Relaxed structures: F-43m GaSb(110) on R-3m CaCN2(01-12)

3 cells of GaSb(110) on 4 of CaCN2(01-12), with [1-1-2] along [2-1-10]; the film is strained by +1.7% and −2.0% in the plane and +0.4% along its normal. The learned potential PET-MAD placed the film on the substrate, for up to three pairs of terminations. DFT then relaxed up to 6 Å on each side of the interface, with the rest of the substrate held and the rest of the film rigid, and the same atoms of each slab alone.

The interface (28 C, 28 Ca, 33 Ga, 56 N and 33 Sb atoms), relaxed in r2SCAN+rVV10:
178
Lattice="7.3338 0 0 0 10.7578 0 0 0 56" pbc="T T F"
N 1.835 1.681 6.534
N 5.502 1.681 6.534
N 1.835 7.06 6.534
N 5.502 7.06 6.534
C 1.836 0.521 6.898
C 5.503 0.521 6.898
C 1.836 5.9 6.898
C 5.503 5.9 6.898
Ca 0.003 3.148 6.976
Ca 3.67 3.148 6.976
Ca 0.003 8.527 6.976
Ca 3.67 8.527 6.976
N 1.837 4.724 7.289
N 5.503 4.724 7.289
N 1.837 10.103 7.289
N 5.503 10.103 7.289
N 0 2.965 9.376
N 3.667 2.965 9.376
N 0 8.344 9.376
N 3.667 8.344 9.376
C 0 1.831 9.836
C 3.667 1.831 9.836
Ca 1.835 4.524 9.795
Ca 5.502 4.524 9.795
C 0 7.21 9.836
C 3.667 7.21 9.836
Ca 1.835 9.903 9.795
Ca 5.502 9.903 9.795
N 0.001 0.696 10.298
N 3.667 0.696 10.298
N 0.001 6.075 10.298
N 3.667 6.075 10.298
N 1.833 4.2 12.256
N 5.5 4.2 12.256
N 1.833 9.578 12.256
N 5.5 9.578 12.256
Ca 0 0.379 12.74
Ca 3.667 0.379 12.74
C 1.833 3.069 12.74
C 5.5 3.069 12.74
Ca 0 5.758 12.74
Ca 3.667 5.758 12.74
C 1.833 8.448 12.74
C 5.5 8.448 12.74
N 1.833 1.938 13.224
N 5.5 1.938 13.224
N 1.833 7.317 13.224
N 5.5 7.317 13.224
N 0 0.071 15.175
N 3.667 0.071 15.175
N 0 5.449 15.175
N 3.667 5.449 15.175
Ca 1.833 1.629 15.659
Ca 5.5 1.629 15.659
C 0 4.319 15.659
C 3.667 4.319 15.659
Ca 1.833 7.008 15.659
Ca 5.5 7.008 15.659
C 0 9.697 15.659
C 3.667 9.697 15.659
N 0 3.188 16.143
N 3.667 3.188 16.143
N 0 8.567 16.143
N 3.667 8.567 16.143
N 1.833 1.321 18.095
N 5.5 1.321 18.095
N 1.833 6.699 18.095
N 5.5 6.699 18.095
C 1.833 0.19 18.579
C 5.5 0.19 18.579
Ca 0 2.879 18.579
Ca 3.667 2.879 18.579
C 1.833 5.568 18.579
C 5.5 5.568 18.579
Ca 0 8.258 18.579
Ca 3.667 8.258 18.579
N 1.833 4.438 19.063
N 5.5 4.438 19.063
N 1.833 9.817 19.063
N 5.5 9.817 19.063
N 0.023 2.575 21.032
N 3.649 2.585 21.026
N 3.66 7.943 21.01
N 0.001 7.966 21.003
C 7.308 6.822 21.443
C 3.667 1.435 21.451
C 7.332 1.425 21.463
Ca 5.5 4.11 21.509
Ca 1.841 4.174 21.514
C 3.698 6.812 21.489
Ca 1.832 9.511 21.489
Ca 5.495 9.486 21.479
N 3.683 0.285 21.88
N 7.309 0.277 21.896
N 7.279 5.682 21.892
N 3.738 5.687 21.973
N 1.804 4.011 23.995
N 5.518 4.071 24.001
N 5.438 9.109 23.986
N 1.852 9.464 23.988
N 1.854 7.02 24.081
C 1.855 8.23 24.054
C 5.52 2.85 24.199
Ca 0.007 0.166 24.337
Ca 3.665 0.197 24.283
C 1.806 2.813 24.301
Ca 0.02 5.566 24.304
N 5.511 1.648 24.375
Ca 3.628 5.512 24.444
N 1.82 1.636 24.601
C 5.475 8.109 24.672
N 5.523 7.071 25.374
Sb 3.728 2.879 27.262
Sb 1.332 6.374 27.315
Ga 6.166 7.388 27.318
Sb 6.201 10.064 27.318
Ga 3.897 0.356 27.981
Ga 1.44 3.857 28.029
Sb 4.845 6.376 29.471
Ga 7.191 0.054 29.646
Ga 4.73 3.717 29.58
Ga 2.347 7.2 29.605
Sb 7.168 2.709 29.707
Sb 2.326 9.883 29.661
Ga 5.982 7.221 31.733
Ga 3.562 0.098 31.808
Sb 3.581 2.769 31.774
Ga 1.115 3.677 31.815
Sb 1.135 6.34 31.786
Sb 6.01 9.89 31.805
Ga 7.216 0.082 33.953
Sb 7.236 2.75 33.952
Ga 4.772 3.668 33.953
Sb 4.791 6.336 33.952
Ga 2.327 7.254 33.953
Sb 2.346 9.922 33.952
Ga 3.55 0.082 36.122
Sb 3.569 2.75 36.121
Ga 1.105 3.668 36.122
Sb 1.124 6.336 36.121
Ga 5.994 7.254 36.122
Sb 6.013 9.922 36.121
Ga 7.216 0.082 38.291
Sb 7.236 2.75 38.29
Ga 4.772 3.668 38.291
Sb 4.791 6.336 38.29
Ga 2.327 7.254 38.291
Sb 2.346 9.922 38.29
Ga 3.55 0.082 40.46
Sb 3.569 2.75 40.459
Ga 1.105 3.668 40.46
Sb 1.124 6.336 40.459
Ga 5.994 7.254 40.46
Sb 6.013 9.922 40.459
Ga 7.216 0.082 42.629
Sb 7.236 2.75 42.628
Ga 4.772 3.668 42.629
Sb 4.791 6.336 42.628
Ga 2.327 7.254 42.629
Sb 2.346 9.922 42.628
Ga 3.56 0.096 44.78
Sb 3.585 2.765 44.816
Ga 1.116 3.682 44.78
Sb 1.14 6.351 44.816
Ga 6.005 7.268 44.78
Sb 6.03 9.937 44.816
Sb 7.223 2.745 46.93
Sb 4.778 6.331 46.93
Sb 2.334 9.917 46.93
Ga 7.194 0.072 47.055
Ga 4.75 3.657 47.055
Ga 2.305 7.243 47.055
Ga 3.929 0.35 48.628
Ga 1.485 3.936 48.628
Ga 6.374 7.521 48.628
Sb 3.753 2.865 49.403
Sb 1.308 6.451 49.403
Sb 6.197 10.037 49.403

The strained slab of F-43m GaSb(110) alone (33 Ga and 33 Sb atoms), relaxed in r2SCAN+rVV10:
66
Lattice="7.3338 0 0 0 10.7578 0 0 0 35.84" pbc="T T F"
Sb 3.768 2.834 6.818
Sb 1.323 6.42 6.818
Sb 6.212 10.006 6.818
Ga 3.938 0.31 7.578
Ga 1.494 3.895 7.577
Ga 6.383 7.482 7.577
Ga 7.193 0.052 9.168
Ga 4.748 3.638 9.168
Ga 2.304 7.224 9.168
Sb 7.224 2.721 9.281
Sb 4.779 6.308 9.281
Sb 2.334 9.893 9.281
Ga 3.563 0.078 11.435
Sb 3.588 2.747 11.393
Ga 1.119 3.663 11.435
Sb 1.144 6.332 11.393
Ga 6.008 7.249 11.435
Sb 6.033 9.918 11.393
Ga 7.217 0.071 13.582
Sb 7.236 2.739 13.582
Ga 4.772 3.657 13.582
Sb 4.792 6.325 13.582
Ga 2.328 7.243 13.582
Sb 2.347 9.911 13.582
Ga 3.55 0.071 15.751
Sb 3.569 2.739 15.751
Ga 1.105 3.657 15.751
Sb 1.125 6.325 15.751
Ga 5.995 7.243 15.751
Sb 6.014 9.911 15.751
Ga 7.217 0.071 17.92
Sb 7.236 2.739 17.92
Ga 4.772 3.657 17.92
Sb 4.792 6.325 17.92
Ga 2.328 7.243 17.92
Sb 2.347 9.911 17.92
Ga 3.55 0.071 20.089
Sb 3.569 2.739 20.089
Ga 1.105 3.657 20.089
Sb 1.125 6.325 20.089
Ga 5.995 7.243 20.089
Sb 6.014 9.911 20.089
Ga 7.217 0.071 22.258
Sb 7.236 2.739 22.258
Ga 4.772 3.657 22.258
Sb 4.792 6.325 22.258
Ga 2.328 7.243 22.258
Sb 2.347 9.911 22.258
Ga 3.561 0.085 24.409
Sb 3.585 2.754 24.445
Ga 1.116 3.671 24.409
Sb 1.141 6.34 24.445
Ga 6.005 7.257 24.409
Sb 6.03 9.926 24.445
Sb 7.223 2.734 26.559
Sb 4.779 6.32 26.559
Sb 2.334 9.906 26.559
Ga 7.195 0.061 26.684
Ga 4.75 3.647 26.684
Ga 2.306 7.232 26.684
Ga 3.93 0.339 28.257
Ga 1.485 3.925 28.257
Ga 6.375 7.511 28.257
Sb 3.753 2.854 29.032
Sb 1.308 6.44 29.032
Sb 6.198 10.026 29.032
